Relaxed point defects in Cd5ZnO6 (C2/m)

Each is one defect in a periodic cell, named by the atoms that it adds and removes. Nearby atoms may have rearranged, and its site needn't be the most stable one. Unless it was free, the lattice is the bulk crystal's, which may come from another functional.

One interstitial Ag atom (AgCd30O36Zn6, charge +1), loosely relaxed in r2SCAN:
73
Lattice="-6.6338 -4.9304 -5.349 -6.6338 4.9304 -5.349 3.7695 0 -10.6991" pbc="T T T"
Zn -7.653 -0.065 -18.825
O -6.688 -1.478 -17.455
O -9.286 0.054 -17.512
O -6.538 1.816 -17.379
Cd -11.245 0.029 -16.154
Cd -8.502 -1.626 -16.064
Cd -5.691 0.036 -16.054
Cd -5.714 -3.256 -16.02
Cd -5.694 3.23 -15.769
O -1.853 -3.416 -14.665
O -7.668 0.061 -14.667
O -1.917 3.382 -14.711
O -4.685 -1.498 -14.649
O -2 0.009 -14.593
O -4.669 1.52 -14.633
Cd -3.818 -3.27 -13.416
Cd -1.178 -1.709 -13.387
Cd -6.619 -1.589 -13.424
Zn -9.463 0.021 -13.441
Cd -0.963 1.671 -13.377
Cd -3.768 3.294 -13.356
Zn -3.825 0.032 -13.348
Cd -6.654 1.64 -13.334
O -5.711 -3.342 -12.151
O -8.578 -1.468 -12.157
O -11.274 0.065 -12.186
O -5.58 0.016 -12.097
O -2.886 1.575 -12.072
O -5.704 3.361 -12.138
O -2.948 -1.557 -12.037
O -0.051 0.04 -12.011
O -8.583 1.608 -12.049
Cd -7.567 -3.172 -10.91
Cd -10.475 -1.55 -10.805
Cd -1.849 -3.242 -10.725
Cd -4.758 -1.627 -10.696
Cd -7.569 0.012 -10.737
Cd -1.953 0.019 -10.657
Cd -4.737 1.684 -10.704
O -3.663 -3.334 -9.352
O -6.65 -1.65 -9.364
O -3.682 3.377 -9.358
O -0.943 -1.513 -9.256
O -9.658 0.013 -9.289
O -3.958 0.01 -9.259
O 1.766 0.011 -9.266
O -6.594 1.536 -9.344
O -0.903 1.599 -9.327
Cd -8.476 1.483 -8.08
Cd -2.85 1.674 -8.056
Cd -5.663 3.302 -8.072
Cd -5.491 -3.171 -8.044
Cd -2.823 -1.598 -8.008
Cd -8.552 -1.518 -8.016
Zn 0.004 0.031 -8.009
Zn -5.635 0.075 -7.996
O -7.39 0.021 -6.789
O -1.778 0.059 -6.766
O -4.797 1.607 -6.772
O -4.738 -1.495 -6.709
O -7.573 3.295 -6.664
O -7.575 -3.16 -6.475
Cd -6.652 -4.902 -5.38
Cd -3.804 -3.274 -5.365
Cd -0.926 -1.63 -5.387
Cd -6.589 -1.557 -5.316
Cd -3.767 0.05 -5.349
Cd -6.593 1.638 -5.323
O 0.224 -0.128 -4.195
O -3.001 1.783 -4.16
O -2.836 -1.621 -4.013
Ag -1.311 0.83 -3.083
Zn -2.506 -0.982 -2.215

One interstitial Ag atom (AgCd30O36Zn6, charge +3), loosely relaxed in r2SCAN:
73
Lattice="-6.6338 -4.9304 -5.349 -6.6338 4.9304 -5.349 3.7695 0 -10.6991" pbc="T T T"
Zn -7.554 0.007 -18.711
O -9.359 -0.01 -17.526
O -6.676 -1.575 -17.381
O -6.656 1.584 -17.365
Cd -2.833 -1.642 -16.018
Cd -5.671 -0.001 -16.046
Cd -5.769 -3.115 -15.891
Cd -5.757 3.119 -15.883
O -7.694 -0.004 -14.683
O -1.855 -0.007 -14.692
O -1.811 -3.365 -14.603
O -4.648 -1.498 -14.636
O -4.645 1.504 -14.63
O -1.813 3.33 -14.641
Zn -9.497 0.007 -13.469
Cd -3.78 -3.281 -13.397
Cd -0.928 -1.67 -13.365
Cd -6.649 -1.589 -13.388
Cd -6.641 1.591 -13.386
Cd -0.937 1.663 -13.369
Cd -3.777 3.281 -13.405
Zn -3.793 -0.001 -13.326
O -5.75 -3.401 -12.22
O -8.62 -1.502 -12.164
O -11.33 -0.002 -12.182
Zn 1.902 0.003 -12.158
O -8.608 1.511 -12.173
O -5.732 3.405 -12.216
O -2.891 -1.551 -12.092
O -5.587 -0.007 -12.114
O -0.003 0.009 -12.064
O -2.895 1.539 -12.093
Cd -7.541 -3.164 -10.885
Cd -7.539 3.171 -10.888
Cd -10.46 -1.579 -10.801
Cd -10.447 1.577 -10.785
Cd -1.921 -3.292 -10.734
Cd -4.728 -1.638 -10.728
Cd -7.628 0.003 -10.726
Cd -1.93 -0.006 -10.676
Cd -4.727 1.634 -10.733
Cd -1.927 3.288 -10.73
Cd -13.085 0.007 -10.57
O 1.842 0.008 -9.482
O -3.759 -3.38 -9.394
O -6.594 -1.562 -9.396
O -6.592 1.58 -9.42
O -3.768 3.392 -9.388
O -0.929 -1.526 -9.259
O -9.625 -0.001 -9.268
O -3.948 -0.007 -9.252
O -0.943 1.535 -9.263
Zn -5.739 0.019 -8.157
Cd -5.737 -3.304 -8.118
Cd -2.883 -1.674 -8.068
Zn -0.005 -0.001 -8.07
Cd -2.889 1.673 -8.068
Cd -5.747 3.315 -8.125
Cd -8.497 -1.58 -8.001
Cd -8.477 1.585 -7.99
O -4.835 -1.703 -6.789
O -7.377 -0.003 -6.807
O -4.857 1.653 -6.839
O -7.585 -3.266 -6.651
O -1.936 -0.007 -6.675
O -7.566 3.288 -6.639
Cd -4.027 -0.001 -5.669
Cd 1.911 0.006 -5.451
Cd -6.606 1.632 -5.326
O -2.776 -1.947 -4.083
O -0.019 0.019 -4.142
O -2.776 1.94 -4.119
Ag -2.248 -0.002 -3.81

One interstitial Ag atom (AgCd30O36Zn6, charge -1), loosely relaxed in r2SCAN:
73
Lattice="-6.6338 -4.9304 -5.349 -6.6338 4.9304 -5.349 3.7695 0 -10.6991" pbc="T T T"
Cd -9.493 0.002 -21.388
Zn -7.602 0.039 -18.699
O -6.7 -1.496 -17.357
O -9.387 0.014 -17.439
O -6.68 1.576 -17.414
Cd -3.306 1.616 -16.275
Cd -5.642 -3.294 -15.988
Cd -8.577 -1.59 -15.987
Cd -5.782 -0.014 -15.989
O -1.873 -3.325 -14.664
O -4.754 -1.587 -14.667
O -7.743 0.034 -14.58
O -4.805 1.581 -14.642
O -1.874 3.562 -14.564
O -2.245 -0.072 -14.472
Zn -9.504 0.051 -13.452
Cd -3.781 -3.281 -13.368
Cd -6.634 -1.656 -13.384
Cd -0.97 -1.602 -13.389
Cd -3.78 3.273 -13.375
Zn -3.862 -0.002 -13.321
Cd -6.665 1.652 -13.331
Cd -0.985 1.648 -12.911
O -11.233 0.077 -12.222
O -5.73 -3.366 -12.086
O -8.5 -1.57 -12.116
O -5.557 0 -12.137
O 0.112 -0.041 -12.061
O -5.695 3.339 -12.071
O -2.897 -1.589 -12.023
O -8.592 1.575 -12.041
O -2.982 1.569 -11.983
Cd -10.265 -1.308 -10.823
Cd -7.566 -3.291 -10.712
Cd -1.9 -3.277 -10.724
Cd -4.754 -1.665 -10.714
Cd 0.883 -1.62 -10.673
Cd -7.524 0.01 -10.72
Cd -7.503 3.254 -10.689
Cd -4.746 4.926 -10.713
Cd -1.957 -0.038 -10.625
Cd -4.756 1.641 -10.643
O -3.754 -3.376 -9.358
O -6.583 -1.55 -9.36
O -0.937 1.593 -9.383
O -0.919 -1.588 -9.308
O -3.893 -0.043 -9.287
O -6.599 1.562 -9.345
O -3.753 3.384 -9.302
O 1.723 -0.012 -9.22
O -9.597 0.051 -9.242
Cd -5.745 -3.283 -8.064
Cd -2.845 -1.709 -8.091
Zn -5.696 -0.048 -8.053
Cd -8.556 1.646 -8.084
Cd -8.575 -1.684 -8.043
Zn 0.044 -0.009 -8.028
Cd -2.838 1.646 -8.036
Cd -5.684 3.28 -7.998
O -7.491 -0.096 -6.872
O -1.645 -0.022 -6.88
O -4.821 1.456 -6.939
O -4.802 -1.621 -6.787
O -7.68 3.441 -6.783
O -7.607 -3.369 -6.672
Cd -3.478 -0.259 -5.613
Cd -3.833 -3.254 -5.348
Cd -6.624 -1.609 -5.341
Ag -4.795 1.594 -4.66
O -2.774 -1.585 -3.977
O -0.066 -0.034 -3.956
O -2.629 1.457 -3.886
Zn -1.889 -0.008 -2.672

One interstitial Ag atom (AgCd30O36Zn6, charge +2, atomic moments summing to 0.9 μB), loosely relaxed in r2SCAN:
73
Lattice="-6.6338 -4.9304 -5.349 -6.6338 4.9304 -5.349 3.7695 0 -10.6991" pbc="T T T"
Zn -7.649 -0.063 -18.818
O -6.685 -1.485 -17.455
O -9.284 0.047 -17.518
O -6.541 1.817 -17.383
Cd -11.24 0.029 -16.158
Cd -8.504 -1.624 -16.064
Cd -5.69 0.04 -16.056
Cd -5.727 -3.255 -16.017
Cd -5.701 3.227 -15.768
O -1.862 -3.421 -14.675
O -4.685 -1.507 -14.659
O -7.67 0.054 -14.669
O -1.9 3.37 -14.713
O -2.001 0.013 -14.598
O -4.669 1.521 -14.63
Cd -3.814 -3.272 -13.413
Cd -1.187 -1.712 -13.391
Cd -6.616 -1.584 -13.424
Zn -9.458 0.026 -13.439
Cd -0.964 1.667 -13.373
Cd -3.769 3.291 -13.36
Zn -3.825 0.033 -13.349
Cd -6.656 1.639 -13.339
O -5.704 -3.344 -12.152
O -8.585 -1.471 -12.155
O -11.284 0.054 -12.186
O -5.583 0.013 -12.102
O -8.588 1.598 -12.054
O -2.887 1.583 -12.067
O -5.706 3.369 -12.138
O -2.951 -1.553 -12.041
O -0.054 0.045 -12.01
Cd -7.552 -3.163 -10.918
Cd -10.466 -1.553 -10.798
Cd -7.572 3.283 -10.753
Cd -1.849 -3.242 -10.726
Cd -4.754 -1.624 -10.696
Cd -7.564 0.014 -10.734
Cd -1.958 0.016 -10.657
Cd -4.742 1.677 -10.71
O -3.66 -3.344 -9.354
O -6.649 -1.658 -9.36
O -3.699 3.378 -9.356
O -0.946 -1.508 -9.252
O -9.664 0.013 -9.289
O -3.962 0.012 -9.251
O 1.772 0.012 -9.273
O -6.592 1.548 -9.343
O -0.908 1.601 -9.316
Cd -8.477 1.485 -8.082
Cd -2.849 1.67 -8.055
Cd -5.665 3.293 -8.071
Cd -5.465 -3.153 -8.043
Cd -2.824 -1.595 -8.008
Cd -8.547 -1.499 -8.014
Zn 0.004 0.025 -8.01
Zn -5.635 0.078 -7.995
O -7.384 0.027 -6.791
O -1.775 0.062 -6.755
O -4.782 1.616 -6.759
O -4.742 -1.495 -6.697
O -7.569 3.309 -6.674
O -7.598 -3.153 -6.5
Cd -6.656 -4.902 -5.377
Cd -3.803 -3.273 -5.363
Cd -6.592 -1.556 -5.317
Cd -3.768 0.05 -5.344
Cd -6.602 1.641 -5.329
O 0.195 -0.124 -4.202
O -2.95 1.782 -4.138
O -2.832 -1.612 -4.014
Ag -1.287 0.817 -3.064
Zn -2.525 -0.994 -2.207
